Relaxed surfaces of Sc5As4Te (Immm)

Miller indices refer to the conventional cell with roughly a = 3.9 Å, b = 5.6 Å, c = 19.7 Å. A slab's termination, or an adsorbate's site, needn't be the most stable one. Unless it was free, the lattice is the bulk crystal's, which may come from another functional.

A (010) slab with As2Sc5Te5 beyond the crystal's formula (30 As, 40 Sc and 12 Te atoms), relaxed in r2SCAN:
82
Lattice="7.8302 0 0 0 19.6734 0 0 0 28.8349" pbc="T T F"
Te 1.405 11.789 8.381
Te 6.426 11.79 8.389
Te 7.827 0.003 9.831
Te 3.919 19.661 9.842
As 7.829 15.583 10.144
As 3.919 15.696 10.135
As 0 3.994 10.177
As 3.915 4.012 10.183
As 3.915 7.765 10.196
As 7.829 7.886 10.214
Sc 2.088 9.654 10.217
Sc 5.743 9.654 10.22
Sc 1.92 17.454 10.341
Sc 1.97 2.213 10.424
Sc 5.861 2.208 10.431
As 3.915 11.738 10.377
Sc 2.088 13.793 10.391
Sc 5.745 13.792 10.401
Sc 5.912 17.456 10.4
Sc 1.927 5.899 10.463
Sc 5.903 5.899 10.462
As 1.956 17.711 12.917
Sc 3.927 19.671 12.852
Sc 7.82 19.67 12.854
As 1.958 1.94 13.027
As 5.873 1.94 13.039
Sc 3.917 3.908 13.011
Sc 7.828 3.91 13.011
Sc 0.002 7.651 13.043
Sc 3.93 15.746 12.994
Sc 7.817 15.724 12.977
As 5.876 17.717 12.995
As 1.959 5.843 13.096
As 5.871 5.845 13.096
Sc 3.912 7.662 13.063
Te 1.924 9.863 13.055
Te 5.904 9.862 13.059
Sc 3.914 12.025 13.084
As 1.944 13.813 13.073
As 5.885 13.811 13.078
Sc 0 12.04 13.345
Sc 1.958 17.47 15.49
As 3.917 3.992 15.739
As 7.828 3.994 15.739
Sc 1.955 2.185 15.792
Sc 5.875 2.174 15.772
Sc 1.96 5.926 15.824
Sc 5.87 5.929 15.824
As 0 7.896 15.808
As 3.914 7.897 15.796
As 3.911 11.793 15.84
Sc 5.857 13.764 15.841
As 0.013 15.697 15.762
As 3.903 15.699 15.756
Sc 5.874 17.485 15.751
Te 0.034 19.647 15.78
Te 3.884 19.648 15.776
As 0.002 11.799 15.918
Sc 1.971 13.786 15.858
Sc 1.968 9.84 15.98
Sc 5.861 9.839 15.983
Sc 0.031 3.938 18.372
Sc 3.884 3.938 18.373
Sc 3.927 7.628 18.404
Sc 7.818 7.624 18.411
Sc 3.876 12.054 18.435
Sc 4.043 15.718 18.434
Sc 7.7 15.717 18.443
Sc 0.037 12.056 18.494
As 5.873 17.772 18.458
Sc 4.045 0.183 18.615
Sc 7.699 0.182 18.618
As 1.959 1.951 18.621
As 5.873 2.072 18.639
As 1.958 5.842 18.658
As 5.872 5.825 18.652
As 5.869 13.814 18.7
As 1.959 13.927 18.691
Te 1.961 9.833 19.003
Te 5.869 9.849 18.993
Te 3.362 17.72 20.446
Te 0.552 17.721 20.454

A (010) slab with Sc2Te4 beyond the crystal's formula (32 As, 42 Sc and 12 Te atoms), relaxed in r2SCAN:
86
Lattice="7.8302 0 0 0 19.6734 0 0 0 28.8349" pbc="T T F"
Te 2.089 9.745 7.183
Te 5.741 9.746 7.184
Sc 7.829 8.187 7.625
Te 0 0.001 9.876
Te 3.915 0.007 9.877
Sc 2.013 9.904 9.987
Sc 5.817 9.904 9.988
As 0 4.03 10.166
As 3.914 4.003 10.185
As 0 7.841 10.234
As -0.001 15.673 10.195
As 3.915 15.666 10.196
As 3.915 7.837 10.303
As 0 11.849 10.263
As 3.915 11.864 10.255
Sc 1.947 2.222 10.423
Sc 5.883 2.224 10.414
Sc 1.945 13.72 10.438
Sc 5.885 13.72 10.438
Sc 1.961 17.452 10.422
Sc 5.869 17.454 10.425
Sc 2.012 5.947 10.473
Sc 5.817 5.947 10.472
Sc 0.001 0.003 12.917
Sc 3.915 0.004 12.915
As 1.956 1.952 13.029
As 5.875 1.951 13.02
Sc 0 3.919 13.005
Sc 3.915 3.909 13.016
Sc 3.915 7.68 13.045
Te 1.95 9.832 13.003
Te 5.879 9.832 13.004
Sc 0 12 13.016
Sc 3.915 11.997 13.027
Sc 0 15.764 13.017
Sc 3.915 15.763 13.016
As 1.958 17.728 13.033
As 5.872 17.73 13.037
As 1.953 5.846 13.104
As 5.877 5.845 13.102
Sc 0 7.67 13.06
As 1.959 13.831 13.092
As 5.871 13.831 13.091
As 0.004 3.991 15.731
As 3.911 3.991 15.733
As 3.917 15.68 15.744
As 7.829 15.679 15.743
Te 0.007 0.005 15.832
Te 3.908 0.005 15.831
Sc 1.958 2.167 15.775
Sc 5.873 2.157 15.79
Sc 1.957 5.918 15.83
Sc 5.873 5.927 15.819
As 0.002 7.885 15.806
As 3.913 7.885 15.815
As 0 11.782 15.802
As 3.916 11.78 15.798
Sc 1.958 13.746 15.818
Sc 5.873 13.747 15.819
Sc 1.958 17.51 15.819
Sc 5.873 17.513 15.808
Sc 1.957 9.834 15.918
Sc 5.873 9.832 15.92
Sc 3.97 3.89 18.363
Sc 7.775 3.889 18.362
Sc 0.011 7.615 18.412
Sc 3.905 7.613 18.421
Sc 3.919 12.056 18.41
Sc 7.827 12.058 18.413
Sc 0.013 15.79 18.396
Sc 3.903 15.79 18.397
As 5.873 2 18.532
As 1.958 1.996 18.601
As 5.873 5.834 18.649
As 1.958 13.837 18.64
As 5.872 13.844 18.639
As 5.873 17.646 18.58
As 1.958 17.661 18.572
As 1.957 5.807 18.668
Sc 3.971 19.606 18.847
Sc 7.775 19.606 18.848
Te 1.958 9.836 18.959
Te 5.873 9.83 18.958
Sc 1.958 1.65 21.209
Te 4.047 0.09 21.651
Te 7.699 0.092 21.652

A (010) slab with As2Sc4Te4 beyond the crystal's formula (34 As, 44 Sc and 12 Te atoms), relaxed in r2SCAN:
90
Lattice="7.8302 0 0 0 19.6734 0 0 0 28.8349" pbc="T T F"
Te 1.956 9.494 7.025
Te 5.872 10.096 7.251
As 5.869 6.013 7.448
Sc 4.181 7.919 7.654
Sc 7.56 7.917 7.652
Te 3.919 19.664 9.885
Te 7.827 19.664 9.901
Sc 1.957 9.915 9.962
Sc 5.872 5.913 10.097
Sc 5.871 10.021 10.107
As 0.029 3.962 10.219
As 3.888 3.965 10.248
As 0.016 11.878 10.246
As 3.898 11.878 10.246
As 3.916 15.677 10.197
As 7.829 15.677 10.195
As 0.034 7.889 10.279
As 3.88 7.89 10.282
Sc 5.871 2.203 10.431
Sc 1.956 13.753 10.449
Sc 5.873 13.753 10.445
Sc 1.958 17.459 10.435
Sc 5.872 17.459 10.437
Sc 1.96 2.184 10.46
Sc 1.958 5.879 10.477
Sc 0 19.665 12.946
Sc 3.917 19.666 12.917
As 5.873 1.942 13.046
Sc 7.819 3.91 13.01
As 5.871 5.841 13.003
Sc 3.932 7.659 13.023
Sc 7.811 7.656 13.02
Te 1.957 9.834 12.976
Te 5.872 9.836 13.017
Sc 0.006 12.009 13.026
Sc 3.908 12.009 13.024
Sc 0.001 15.764 13.02
Sc 3.915 15.764 13.021
As 1.957 17.725 13.046
As 5.873 17.725 13.047
As 1.957 1.937 13.069
Sc 3.925 3.911 13.055
As 1.958 5.846 13.098
As 1.958 13.837 13.094
As 5.872 13.832 13.089
As 0 3.991 15.737
As 0 15.673 15.741
As 3.916 15.678 15.746
Te 3.916 0.001 15.818
Sc 1.977 2.181 15.814
Sc 5.855 2.178 15.812
As 3.917 3.996 15.832
Sc 1.969 5.926 15.825
Sc 5.863 5.925 15.78
As 0.001 7.899 15.766
As 3.915 7.895 15.789
As 0 11.785 15.789
As 3.915 11.785 15.788
Sc 1.957 13.746 15.815
Sc 5.873 13.746 15.814
Sc 1.952 17.501 15.809
Sc 5.88 17.501 15.811
Te 0 0.003 15.859
Sc 1.958 9.845 15.889
Sc 5.871 9.844 15.918
Sc 0 3.958 18.358
Sc 3.916 7.634 18.403
Sc 7.828 7.653 18.375
Sc 0 12.051 18.4
Sc 3.915 12.051 18.398
Sc 0.001 15.757 18.386
Sc 3.915 15.757 18.39
As 1.924 1.948 18.556
As 5.907 1.947 18.553
As 1.928 5.875 18.616
As 5.9 5.871 18.587
As 1.959 13.833 18.64
As 5.872 13.833 18.638
As 1.941 17.632 18.588
As 5.89 17.632 18.589
Sc 3.915 3.924 18.738
Sc 3.917 19.489 18.728
Te 1.961 9.846 18.934
Te 5.869 9.846 18.949
Sc 0.001 19.595 18.872
Sc 2.227 1.919 21.183
Sc 5.607 1.918 21.181
As 3.919 3.824 21.387
Te 3.916 19.415 21.584
Te 0.002 0.343 21.81

A (010) slab with Te2 beyond the crystal's formula (16 As, 20 Sc and 6 Te atoms), relaxed in r2SCAN:
42
Lattice="3.9151 0 0 0 19.6734 0 0 0 28.8349" pbc="T T F"
Te 1.158 11.747 8.172
Te 0.038 19.573 9.83
As 0.039 3.935 10.153
As 0.005 7.766 10.211
Sc 1.923 9.678 10.185
As 0.014 15.556 10.174
Sc 2.002 2.142 10.37
Sc 1.986 5.86 10.439
Sc 1.949 13.635 10.394
Sc 1.985 17.352 10.412
As 3.863 11.646 10.452
Sc 0.056 19.577 12.849
As 2.015 1.859 12.966
Sc 0.057 3.832 12.987
Sc 0.062 7.573 13.048
Sc 0.063 15.672 13.016
As 2.014 17.635 13.019
As 2.015 5.759 13.082
Te 2.044 9.752 13.078
As 2.043 13.747 13.092
Sc 0.117 11.947 13.174
Sc 2.075 2.11 15.661
As 0.085 3.911 15.743
Sc 2.02 5.835 15.819
As 0.057 7.798 15.816
Sc 2.014 13.669 15.848
As 0.058 15.595 15.753
Sc 2.02 17.409 15.787
Te 0.086 19.589 15.757
As 0.058 11.696 15.869
Sc 2.014 9.74 15.986
As 1.905 1.809 18.382
Sc 3.906 3.798 18.441
Sc 0.027 7.515 18.423
Sc 0.029 15.697 18.396
Sc 0.044 11.978 18.465
As 1.963 17.603 18.624
As 1.971 5.719 18.661
As 1.997 13.772 18.682
Sc 3.881 19.515 18.65
Te 1.995 9.737 19.005
Te 3.116 1.91 20.663

A (010) slab with Sc2Te2 beyond the crystal's formula (16 As, 22 Sc and 6 Te atoms), relaxed in r2SCAN:
44
Lattice="3.9151 0 0 0 19.6734 0 0 0 28.8349" pbc="T T F"
Te 1.958 8.777 7.187
Sc 0 7.088 8.144
Te 0 0.026 9.794
As 0 4.157 9.981
Sc 1.958 9.851 10.095
As 0 11.786 10.222
As 0 15.642 10.172
Sc 1.958 2.297 10.264
Sc 1.958 13.697 10.448
Sc 1.958 17.441 10.387
Sc 1.958 5.963 10.633
As 0 7.91 10.558
Sc 0 0.022 12.819
As 1.958 1.976 12.858
Sc 0 3.934 12.929
Sc 0 15.761 12.998
As 1.958 17.734 12.991
Te 1.958 9.838 13.085
Sc 0 11.997 13.065
As 1.958 13.821 13.094
As 1.958 5.849 13.209
Sc 0 7.667 13.265
Sc 1.958 2.169 15.57
As 0 3.988 15.626
Te 0 -0.001 15.749
As 0 15.689 15.74
As 0 11.776 15.844
Sc 1.958 13.749 15.837
Sc 1.958 17.513 15.77
Sc 1.958 5.903 15.906
As 0 7.861 15.977
Sc 1.958 9.815 16.016
Sc 0 3.874 18.202
As 1.958 1.927 18.277
Sc 0 12.069 18.448
Sc 0 15.813 18.386
Sc 0 7.54 18.571
As 1.958 17.724 18.613
As 1.958 13.868 18.663
Sc 0 19.659 18.74
As 1.958 5.679 18.854
Te 1.958 9.811 19.041
Sc 1.958 2.749 20.691
Te 0 1.06 21.647

A (010) slab with Sc2Te2 beyond the crystal's formula (32 As, 42 Sc and 10 Te atoms), relaxed in r2SCAN:
84
Lattice="3.9151 0 0 0 39.3467 0 0 0 28.8349" pbc="T T F"
Te 1.958 28.405 7.18
Sc 0 26.722 8.146
Te 0 -0.001 9.808
Te 0 19.7 9.797
As 0 23.828 9.977
Sc 1.958 29.505 10.081
As 0 4.055 10.168
As 0 15.647 10.183
As 0 31.438 10.209
As 0 35.29 10.156
As 0 7.913 10.26
As 0 11.79 10.266
Sc 1.958 21.969 10.265
Sc 1.958 2.256 10.388
Sc 1.958 9.85 10.362
Sc 1.958 17.444 10.397
Sc 1.958 33.35 10.434
Sc 1.958 37.089 10.38
Sc 1.958 5.997 10.464
Sc 1.958 13.702 10.475
Sc 1.958 25.629 10.636
As 0 27.571 10.553
Sc 0 19.702 12.825
Sc 0 39.34 12.797
As 1.958 21.652 12.86
Sc 0 23.606 12.927
As 1.958 1.95 12.988
Sc 0 3.921 12.994
Sc 0 15.776 13.012
As 1.958 17.745 13
Sc 0 35.412 12.982
As 1.958 37.382 12.982
As 1.958 5.854 13.103
Sc 0 7.668 13.078
Sc 0 12.028 13.086
As 1.958 13.843 13.115
Te 1.958 29.499 13.077
Sc 0 31.655 13.053
As 1.958 33.475 13.08
Te 1.958 9.848 13.161
As 1.958 25.518 13.21
Sc 0 27.334 13.262
Sc 1.958 21.85 15.573
As 0 23.666 15.624
As 0 3.983 15.732
As 0 35.341 15.72
Sc 1.958 37.156 15.749
Te 0 39.336 15.674
Sc 1.958 2.169 15.757
Sc 1.958 5.916 15.84
As 0 7.886 15.847
As 0 15.709 15.755
Sc 1.958 17.528 15.782
Te 0 19.684 15.758
As 0 31.438 15.834
Sc 1.958 33.408 15.823
As 0 11.801 15.853
Sc 1.958 13.771 15.853
Sc 1.958 25.578 15.908
Sc 1.958 9.844 16.037
As 0 27.531 15.975
Sc 1.958 29.481 16.01
Sc 0 23.554 18.199
As 1.958 21.613 18.282
Sc 0 3.84 18.371
Sc 0 7.581 18.447
Sc 0 15.834 18.401
Sc 0 31.739 18.438
Sc 0 35.481 18.36
Sc 0 12.095 18.454
Sc 0 39.333 18.473
As 1.958 1.924 18.575
As 1.958 17.746 18.626
Sc 0 27.214 18.57
As 1.958 37.394 18.569
As 1.958 5.782 18.667
As 1.958 13.893 18.678
As 1.958 33.537 18.652
Sc 0 19.678 18.754
As 1.958 25.356 18.858
Te 1.958 9.837 19.027
Te 1.958 29.484 19.038
Sc 1.958 22.462 20.689
Te 0 20.779 21.655

A (010) slab (16 As, 20 Sc and 4 Te atoms), relaxed in r2SCAN:
40
Lattice="3.9151 0 0 0 19.6734 0 0 0 23.2609" pbc="T T F"
Te 1.958 9.837 7.021
As 1.958 5.786 7.379
As 1.958 13.887 7.379
As 1.958 1.935 7.469
As 1.958 17.739 7.469
Sc 0 0 7.569
Sc 0 7.583 7.601
Sc 0 12.091 7.601
Sc 0 3.847 7.675
Sc 0 15.826 7.675
Sc 1.958 9.837 10.014
Sc 1.958 5.916 10.207
As 0 7.883 10.203
As 0 11.79 10.203
Sc 1.958 13.757 10.207
Sc 1.958 2.176 10.287
As 0 3.987 10.315
As 0 15.687 10.315
Sc 1.958 17.497 10.287
Te 0 0 10.369
As 1.958 5.85 12.946
Te 1.958 9.837 12.891
As 1.958 13.823 12.946
Sc 0 7.661 12.974
Sc 0 12.013 12.974
As 1.958 1.954 13.058
Sc 0 3.92 13.054
Sc 0 15.753 13.054
As 1.958 17.72 13.058
Sc 0 0 13.247
Sc 1.958 5.99 15.586
Sc 1.958 13.684 15.586
Sc 1.958 2.254 15.66
Sc 1.958 9.837 15.692
Sc 1.958 17.419 15.66
As 0 7.902 15.792
As 0 11.771 15.792
As 0 4.051 15.882
As 0 15.623 15.882
Te 0 0 16.239
